Relaxed structures from a DFT study of Ti(N(CH3)2)2Cp adsorbed on N/Ti-terminated TiN(100)

They can include metastable forms and reference structures, such as a clean host or a free molecule. Learned potentials proposed many of the starting structures, and made any amorphous part.

A slab (C9H17N62Ti61), relaxed in rev-vdW-DF2 with the first 60 atoms held:
149
Lattice="12.3329 0 0 -5.8037 10.882 0 0 0 25" pbc="T T F"
N 0.01 0 6
Ti 7.627 0.363 6
N 2.912 0.726 6
Ti 10.529 1.088 6
N 5.814 1.451 6
Ti 1.098 1.814 6
N 8.716 2.176 6
Ti 4 2.539 6
N -0.715 2.902 6
Ti 6.902 3.265 6
N 2.186 3.627 6
Ti 9.804 3.99 6
N 5.088 4.353 6
Ti 0.373 4.715 6
N 7.99 5.078 6
Ti 3.275 5.441 6
N -1.441 5.804 6
Ti 6.177 6.167 6
N 1.461 6.529 6
Ti -3.255 6.892 6
N 4.363 7.255 6
Ti -0.353 7.617 6
N 7.265 7.98 6
Ti 2.549 8.343 6
N -2.166 8.706 6
Ti 5.451 9.068 6
N 0.736 9.431 6
Ti -3.98 9.794 6
N 3.637 10.156 6
Ti -1.078 10.519 6
Ti 0.01 0 8.115
N 7.627 0.363 8.115
Ti 2.912 0.726 8.115
N 10.529 1.088 8.115
Ti 5.814 1.451 8.115
N 1.098 1.814 8.115
Ti 8.716 2.176 8.115
N 4 2.539 8.115
Ti -0.715 2.902 8.115
N 6.902 3.265 8.115
Ti 2.186 3.627 8.115
N 9.804 3.99 8.115
Ti 5.088 4.353 8.115
N 0.373 4.715 8.115
Ti 7.99 5.078 8.115
N 3.275 5.441 8.115
Ti -1.441 5.804 8.115
N 6.177 6.167 8.115
Ti 1.461 6.529 8.115
N -3.255 6.892 8.115
Ti 4.363 7.255 8.115
N -0.353 7.617 8.115
Ti 7.265 7.98 8.115
N 2.549 8.343 8.115
Ti -2.166 8.706 8.115
N 5.451 9.068 8.115
Ti 0.736 9.431 8.115
N -3.98 9.794 8.115
Ti 3.637 10.156 8.115
N -1.078 10.519 8.115
Ti 7.625 0.364 10.219
N 2.91 0.723 10.236
Ti 10.523 1.089 10.217
N 5.811 1.444 10.245
Ti 1.099 1.812 10.218
N 8.715 2.182 10.242
Ti 4.004 2.535 10.217
N -0.718 2.902 10.236
Ti 6.904 3.272 10.221
N 2.181 3.629 10.243
Ti 9.806 4.015 10.229
N 5.088 4.351 10.238
Ti 0.35 4.728 10.228
Ti 3.276 5.436 10.216
Ti 6.186 6.167 10.223
N 1.455 6.532 10.241
N 4.361 7.254 10.241
Ti -0.389 7.609 10.241
Ti 2.545 8.345 10.219
Ti 5.45 9.067 10.224
N 0.731 9.425 10.241
Ti -3.965 9.775 10.227
N 3.634 10.157 10.242
Ti -1.093 10.495 10.23
N -5.793 10.88 10.242
N 7.998 5.09 10.269
N -1.442 5.804 10.257
N 7.274 7.976 10.27
N -2.168 8.704 10.258
Ti -3.225 6.9 10.396
Ti 0.001 0.014 12.227
Ti 2.905 0.741 12.23
Ti 5.812 1.461 12.232
Ti 8.716 2.156 12.229
Ti -0.714 2.885 12.229
Ti 2.185 3.622 12.23
Ti 5.066 4.351 12.228
Ti 1.476 6.529 12.227
Ti 4.347 7.249 12.229
Ti 0.75 9.439 12.23
Ti 3.637 10.153 12.237
N 9.798 3.966 12.338
Ti 7.958 5.035 12.286
Ti 7.214 8.006 12.284
N -3.997 9.812 12.337
N 7.625 0.362 12.391
N 10.522 1.087 12.394
N 1.095 1.81 12.395
N 3.998 2.539 12.39
N 6.896 3.263 12.409
N 0.398 4.694 12.351
N 3.27 5.437 12.392
Ti -1.412 5.78 12.408
N 6.149 6.162 12.361
N -0.322 7.626 12.372
N 2.547 8.343 12.393
Ti -2.16 8.735 12.412
N 5.445 9.067 12.411
N -1.066 10.551 12.351
N -3.261 6.889 12.511
Ti -2.99 6.946 14.541
H 6.869 5.006 14.628
N -1.321 5.584 14.604
N -2.183 8.949 14.606
H 3.186 0.147 14.682
H -0.666 3.566 14.703
H 9.887 3.776 14.743
H 0.33 6.926 14.722
H 6.302 7.665 14.721
H -0.086 8.593 14.727
H -4.057 9.963 14.766
C -1.499 4.209 15.079
H 0.717 5.228 15.062
C -3.013 10.062 15.079
H -0.585 10.258 15.078
C 7.398 5.754 15.218
C -0.049 6.018 15.2
C -0.864 9.193 15.207
C 7.098 7.157 15.268
H -1.438 4.152 16.185
C 8.354 5.487 16.228
H -2.965 10.16 16.182
H -0.14 6.204 16.29
C 7.879 7.718 16.311
H -0.854 8.977 16.295
H 8.764 4.512 16.463
H -4.472 8.755 16.627
C 8.667 6.697 16.891
H -2.95 6.819 17.702

A slab (C9H17N62Ti61), relaxed in rev-vdW-DF2 with the first 60 atoms held:
149
Lattice="12.3329 0 0 -5.8037 10.882 0 0 0 25" pbc="T T F"
N 0.01 0 6
Ti 7.627 0.363 6
N 2.912 0.726 6
Ti 10.529 1.088 6
N 5.814 1.451 6
Ti 1.098 1.814 6
N 8.716 2.176 6
Ti 4 2.539 6
N -0.715 2.902 6
Ti 6.902 3.265 6
N 2.186 3.627 6
Ti 9.804 3.99 6
N 5.088 4.353 6
Ti 0.373 4.715 6
N 7.99 5.078 6
Ti 3.275 5.441 6
N -1.441 5.804 6
Ti 6.177 6.167 6
N 1.461 6.529 6
Ti -3.255 6.892 6
N 4.363 7.255 6
Ti -0.353 7.617 6
N 7.265 7.98 6
Ti 2.549 8.343 6
N -2.166 8.706 6
Ti 5.451 9.068 6
N 0.736 9.431 6
Ti -3.98 9.794 6
N 3.637 10.156 6
Ti -1.078 10.519 6
Ti 0.01 0 8.115
N 7.627 0.363 8.115
Ti 2.912 0.726 8.115
N 10.529 1.088 8.115
Ti 5.814 1.451 8.115
N 1.098 1.814 8.115
Ti 8.716 2.176 8.115
N 4 2.539 8.115
Ti -0.715 2.902 8.115
N 6.902 3.265 8.115
Ti 2.186 3.627 8.115
N 9.804 3.99 8.115
Ti 5.088 4.353 8.115
N 0.373 4.715 8.115
Ti 7.99 5.078 8.115
N 3.275 5.441 8.115
Ti -1.441 5.804 8.115
N 6.177 6.167 8.115
Ti 1.461 6.529 8.115
N -3.255 6.892 8.115
Ti 4.363 7.255 8.115
N -0.353 7.617 8.115
Ti 7.265 7.98 8.115
N 2.549 8.343 8.115
Ti -2.166 8.706 8.115
N 5.451 9.068 8.115
Ti 0.736 9.431 8.115
N -3.98 9.794 8.115
Ti 3.637 10.156 8.115
N -1.078 10.519 8.115
Ti 7.627 0.361 10.224
N 2.908 0.719 10.241
Ti 10.544 1.069 10.228
N 5.81 1.452 10.242
Ti 1.083 1.79 10.23
N 8.717 2.174 10.242
Ti 3.998 2.541 10.218
N -0.717 2.9 10.236
Ti 6.896 3.265 10.216
N 2.184 3.621 10.245
Ti 9.804 3.989 10.219
N 5.088 4.358 10.241
Ti 0.377 4.712 10.218
N 7.987 5.079 10.237
Ti 3.277 5.449 10.221
N -1.447 5.805 10.243
Ti 6.179 6.192 10.228
N 1.461 6.528 10.239
Ti -3.277 6.904 10.228
Ti -0.352 7.613 10.216
Ti 2.558 8.344 10.223
N -2.172 8.708 10.241
N 0.733 9.43 10.24
Ti -4.016 9.785 10.241
Ti -1.082 10.521 10.219
N 4.371 7.267 10.269
N 7.264 7.98 10.258
N 3.647 10.153 10.27
N -5.795 10.881 10.257
Ti 5.48 9.077 10.396
Ti 2.928 0.734 12.23
Ti 5.813 1.448 12.237
Ti 8.706 2.191 12.227
Ti -0.722 2.918 12.231
Ti 2.185 3.637 12.231
Ti 5.089 4.332 12.229
Ti 7.991 5.062 12.229
Ti -1.442 5.799 12.231
Ti 1.439 6.528 12.229
Ti -2.153 8.704 12.227
Ti 0.718 9.425 12.228
N 10.512 1.108 12.338
N 1.112 1.847 12.349
N 6.17 6.143 12.336
Ti 4.331 7.211 12.284
Ti 3.587 10.182 12.286
Ti 0.02 0.032 12.409
N 7.621 0.361 12.411
N 3.998 2.538 12.391
N 6.894 3.264 12.393
N 9.8 3.987 12.395
N 0.37 4.716 12.391
N 3.27 5.439 12.41
N -3.231 6.871 12.353
N -0.357 7.614 12.392
Ti 7.289 7.957 12.411
N 2.522 8.336 12.361
N -3.95 9.802 12.372
N -1.08 10.519 12.393
N 5.444 9.067 12.511
Ti 5.71 9.146 14.54
N 0.01 0.252 14.602
N 7.365 7.76 14.607
H 2.625 9.744 14.644
H 10.496 1.313 14.744
H -0.368 2.341 14.693
H 7.967 5.723 14.689
H 3.329 7.115 14.695
H -3.285 9.062 14.723
H -3.706 10.727 14.726
H 6.195 5.98 14.762
C 11.537 1.382 15.076
H 1.639 1.526 15.062
C 7.159 6.388 15.081
H -2.943 7.359 15.082
C 1.335 0.469 15.201
C -3.689 8.168 15.207
C 3.438 9.308 15.225
C 3.809 7.921 15.252
H -0.765 1.467 16.18
H 7.24 6.327 16.185
C 4.171 9.964 16.245
H 1.34 0.263 16.29
C 4.762 7.759 16.291
H -3.782 8.367 16.294
H 9.899 0.133 16.497
H 5.218 6.822 16.588
C 5.001 9.018 16.891
H 5.696 9.221 17.703
